Relaxed structures from a DFT study of gaseous NbOCl; name: chlorooxoniobium

They can include metastable forms and fragments. An ion may have rearranged or come apart. Learned potentials proposed many of the starting structures.

The neutral form of NbOCl (1 Cl, 1 Nb and 1 O atoms, triplet), relaxed in ωB97X-D3(BJ):
3
pbc="F F F"
Nb -0.529 0.236 -0.401
O -0.789 -1.414 -0.243
Cl 1.318 1.178 0.644

The cation of NbOCl (1 Cl, 1 Nb and 1 O atoms, charge +1, doublet), relaxed in ωB97X-D3(BJ):
3
pbc="F F F"
Nb -0.555 0.214 -0.455
O -0.631 -1.383 -0.082
Cl 1.187 1.169 0.536

The anion of NbOCl (1 Cl, 1 Nb and 1 O atoms, charge -1, quartet), relaxed in ωB97X-D3(BJ):
3
pbc="F F F"
Nb -0.464 0.188 -0.336
O -1.003 -1.448 -0.395
Cl 1.467 1.259 0.731
